Relaxed structures: P4/nmm InBi(001) on P-4m2 Si3Ge(110) [diamond structure (100)]

5 cells of InBi(001) on 4 of Si3Ge(110), with [2-10] along [1-10]; the film is strained by +1.0% and +0.5% in the plane and −1.8% along its normal. The learned potential PET-MAD placed the film on the substrate, for up to three pairs of terminations. DFT then relaxed up to 6 Å on each side of the interface, with the rest of the substrate held and the rest of the film rigid, and the same atoms of each slab alone.

The interface (30 Bi, 36 Ge, 16 H, 30 In and 108 Si atoms), relaxed in r2SCAN+rVV10:
220
Lattice="10.9406 0 0 0 10.9919 0 0 0 53.76" pbc="T T F"
H 3.181 0.549 6.611
H 8.651 0.549 6.611
H 4.9 2.248 6.606
H 10.37 2.248 6.606
H 3.181 6.045 6.611
H 8.651 6.045 6.611
H 4.9 7.744 6.606
H 10.37 7.744 6.606
Si 4.038 1.404 7.478
Si 9.508 1.404 7.478
Si 4.038 6.9 7.478
Si 9.508 6.9 7.478
H 0.775 4.768 7.858
H 6.245 4.768 7.858
H 0.775 10.264 7.858
H 6.245 10.264 7.858
H 1.963 3.562 7.992
H 7.434 3.562 7.992
H 1.963 9.058 7.992
H 7.434 9.058 7.992
Ge 5.4 0.074 8.84
Ge 10.87 0.074 8.84
Ge 5.4 5.57 8.84
Ge 10.87 5.57 8.84
Si 2.776 2.713 8.898
Si 8.246 2.713 8.898
Si 2.776 8.209 8.898
Si 8.246 8.209 8.898
Si 1.348 1.402 10.212
Si 6.818 1.402 10.212
Si 4.125 4.102 10.212
Si 9.596 4.102 10.212
Si 1.348 6.898 10.212
Si 6.818 6.898 10.212
Si 4.125 9.598 10.212
Si 9.596 9.598 10.212
Si 0.007 2.755 11.592
Si 5.477 2.755 11.592
Ge 2.729 5.493 11.576
Ge 8.199 5.493 11.576
Si 0.007 8.251 11.592
Si 5.477 8.251 11.592
Ge 2.729 10.989 11.576
Ge 8.199 10.989 11.576
Si 4.098 1.408 12.947
Si 9.569 1.408 12.947
Si 4.098 6.904 12.947
Si 9.569 6.904 12.947
Si 1.374 4.09 12.957
Si 6.844 4.09 12.957
Si 1.374 9.586 12.957
Si 6.844 9.586 12.957
Ge 0 0 14.32
Ge 5.47 0 14.32
Si 2.735 2.748 14.32
Si 8.205 2.748 14.32
Ge 0 5.496 14.32
Ge 5.47 5.496 14.32
Si 2.735 8.244 14.32
Si 8.205 8.244 14.32
Si 1.368 1.401 15.688
Si 6.838 1.401 15.688
Si 4.103 4.095 15.688
Si 9.573 4.095 15.688
Si 1.368 6.897 15.688
Si 6.838 6.897 15.688
Si 4.103 9.591 15.688
Si 9.573 9.591 15.688
Ge 2.735 0 17.056
Ge 8.205 0 17.056
Si 0 2.748 17.056
Si 5.47 2.748 17.056
Ge 2.735 5.496 17.056
Ge 8.205 5.496 17.056
Si 0 8.244 17.056
Si 5.47 8.244 17.056
Si 4.103 1.401 18.423
Si 9.573 1.401 18.423
Si 1.368 4.095 18.423
Si 6.838 4.095 18.423
Si 4.103 6.897 18.423
Si 9.573 6.897 18.423
Si 1.368 9.591 18.423
Si 6.838 9.591 18.423
Ge 0 0 19.791
Ge 5.47 0 19.791
Si 2.735 2.748 19.791
Si 8.205 2.748 19.791
Ge 0 5.496 19.791
Ge 5.47 5.496 19.791
Si 2.735 8.244 19.791
Si 8.205 8.244 19.791
Si 1.368 1.401 21.158
Si 6.838 1.401 21.158
Si 4.103 4.095 21.158
Si 9.573 4.095 21.158
Si 1.368 6.897 21.158
Si 6.838 6.897 21.158
Si 4.103 9.591 21.158
Si 9.573 9.591 21.158
Ge 2.735 0 22.526
Ge 8.205 0 22.526
Si 0 2.748 22.526
Si 5.47 2.748 22.526
Ge 2.735 5.496 22.526
Ge 8.205 5.496 22.526
Si 0 8.244 22.526
Si 5.47 8.244 22.526
Si 4.103 1.401 23.893
Si 9.573 1.401 23.893
Si 1.368 4.095 23.893
Si 6.838 4.095 23.893
Si 4.103 6.897 23.893
Si 9.573 6.897 23.893
Si 1.368 9.591 23.893
Si 6.838 9.591 23.893
Ge 0 0 25.261
Ge 5.47 0 25.261
Si 2.735 2.748 25.261
Si 8.205 2.748 25.261
Ge 0 5.496 25.261
Ge 5.47 5.496 25.261
Si 2.735 8.244 25.261
Si 8.205 8.244 25.261
Si 1.365 1.391 26.635
Si 6.859 1.378 26.636
Si 4.075 4.117 26.623
Si 9.559 4.099 26.633
Si 1.387 6.876 26.628
Si 6.844 6.909 26.628
Si 4.091 9.613 26.64
Si 9.554 9.614 26.633
Si 5.45 2.743 27.922
Si 0.008 8.251 27.932
Ge 2.717 0.005 28.043
Si 10.914 2.728 27.991
Ge 8.205 5.51 28.009
Si 5.497 8.288 27.987
Ge 8.216 0.004 28.083
Ge 2.727 5.486 28.066
Si 6.765 4.093 29.291
Si 9.628 6.93 29.324
Si 4.111 1.458 29.35
Si 1.321 4.023 29.402
Si 4.146 6.954 29.355
Si 1.313 9.554 29.368
Si 9.598 1.424 29.46
Si 6.833 9.589 29.456
Ge 5.388 0.031 30.749
Si 8.169 2.871 30.683
Ge 5.417 5.464 30.699
Ge 10.924 5.49 30.729
Si 8.294 8.226 30.733
Si 2.78 8.294 30.704
Si 2.763 2.764 30.782
Ge 0.009 10.937 30.817
Si 9.184 4.502 31.996
Si 3.74 4.469 32.067
Si 3.798 9.868 32.08
Si 9.572 9.546 32.151
Bi 6.626 1.709 32.536
Bi 1.852 6.449 32.493
Bi 7.231 6.469 32.475
Bi 1.89 0.878 32.577
In 5.469 8.744 33.794
Bi 10.179 2.996 33.922
In 7.834 10.422 33.918
In 4.854 3.581 34.259
In 10.476 8.298 34.297
In 1.412 4.411 35.235
In 9.215 5.862 35.363
In 2.17 8.309 35.641
In 1.098 0.225 35.728
In 5.181 0.015 35.776
In 8.333 2.371 36.317
Bi 6.565 4.813 36.347
Bi 3.196 2.316 36.47
Bi 9.242 10.477 36.53
Bi 4.91 7.97 36.568
Bi 0.622 6.269 37.347
Bi 6.091 0.901 38.55
Bi 10.467 3.1 38.55
Bi 3.903 5.298 38.55
Bi 8.279 7.496 38.55
Bi 1.715 9.695 38.55
In 0.618 0.902 40.428
In 8.276 2.002 40.433
In 4.994 3.101 40.428
In 1.712 4.201 40.433
In 9.37 5.299 40.428
In 6.088 6.399 40.433
In 2.806 7.498 40.428
In 10.464 8.598 40.433
In 7.182 9.696 40.428
In 3.9 10.796 40.433
Bi 2.806 2.002 42.312
Bi 7.182 4.2 42.312
Bi 0.618 6.399 42.312
Bi 4.994 8.597 42.312
Bi 9.37 10.796 42.312
Bi 6.088 0.902 43.574
Bi 10.464 3.1 43.574
Bi 3.9 5.298 43.574
Bi 8.276 7.497 43.574
Bi 1.712 9.695 43.574
In 0.628 0.911 45.438
In 8.274 2.005 45.44
In 5.005 3.109 45.438
In 1.709 4.204 45.44
In 9.381 5.308 45.438
In 6.086 6.402 45.44
In 2.817 7.506 45.438
In 10.462 8.6 45.44
In 7.193 9.704 45.438
In 3.898 10.799 45.44
Bi 2.815 2.014 47.212
Bi 7.191 4.212 47.212
Bi 0.627 6.411 47.212
Bi 5.003 8.609 47.212
Bi 9.379 10.807 47.212

The strained slab of P4/nmm InBi(001) alone (30 Bi and 30 In atoms), relaxed in r2SCAN+rVV10:
60
Lattice="10.9406 0 0 0 10.9919 0 0 0 26.88" pbc="T T F"
Bi 5.981 0.985 6.561
Bi 10.354 3.183 6.56
Bi 3.793 5.383 6.562
Bi 8.167 7.578 6.563
Bi 1.605 9.778 6.56
In 0.505 0.984 8.359
In 8.166 2.085 8.368
In 4.883 3.183 8.361
In 1.602 4.284 8.365
In 9.258 5.379 8.363
In 5.978 6.481 8.371
In 2.695 7.58 8.363
In 10.355 8.679 8.366
In 7.069 9.777 8.362
In 3.792 10.878 8.367
Bi 2.693 2.082 10.261
Bi 7.069 4.281 10.265
Bi 0.505 6.48 10.262
Bi 4.88 8.677 10.265
Bi 9.257 10.878 10.262
Bi 5.978 0.982 11.565
Bi 10.355 3.18 11.565
Bi 3.79 5.378 11.565
Bi 8.166 7.577 11.565
Bi 1.602 9.775 11.565
In 0.505 0.983 13.443
In 8.164 2.083 13.448
In 4.882 3.181 13.443
In 1.599 4.281 13.448
In 9.258 5.38 13.443
In 5.975 6.479 13.448
In 2.693 7.578 13.443
In 10.352 8.678 13.448
In 7.07 9.776 13.443
In 3.787 10.876 13.448
Bi 2.694 2.082 15.327
Bi 7.07 4.28 15.327
Bi 0.506 6.479 15.327
Bi 4.882 8.677 15.327
Bi 9.258 10.876 15.327
Bi 5.975 0.982 16.589
Bi 10.351 3.18 16.589
Bi 3.787 5.378 16.589
Bi 8.163 7.577 16.589
Bi 1.599 9.775 16.589
In 0.516 0.991 18.454
In 8.161 2.085 18.455
In 4.892 3.189 18.454
In 1.597 4.284 18.455
In 9.268 5.388 18.454
In 5.973 6.482 18.455
In 2.704 7.586 18.454
In 10.349 8.681 18.455
In 7.08 9.784 18.454
In 3.785 10.879 18.455
Bi 2.702 2.094 20.227
Bi 7.079 4.292 20.227
Bi 0.514 6.491 20.227
Bi 4.891 8.689 20.227
Bi 9.267 10.888 20.227
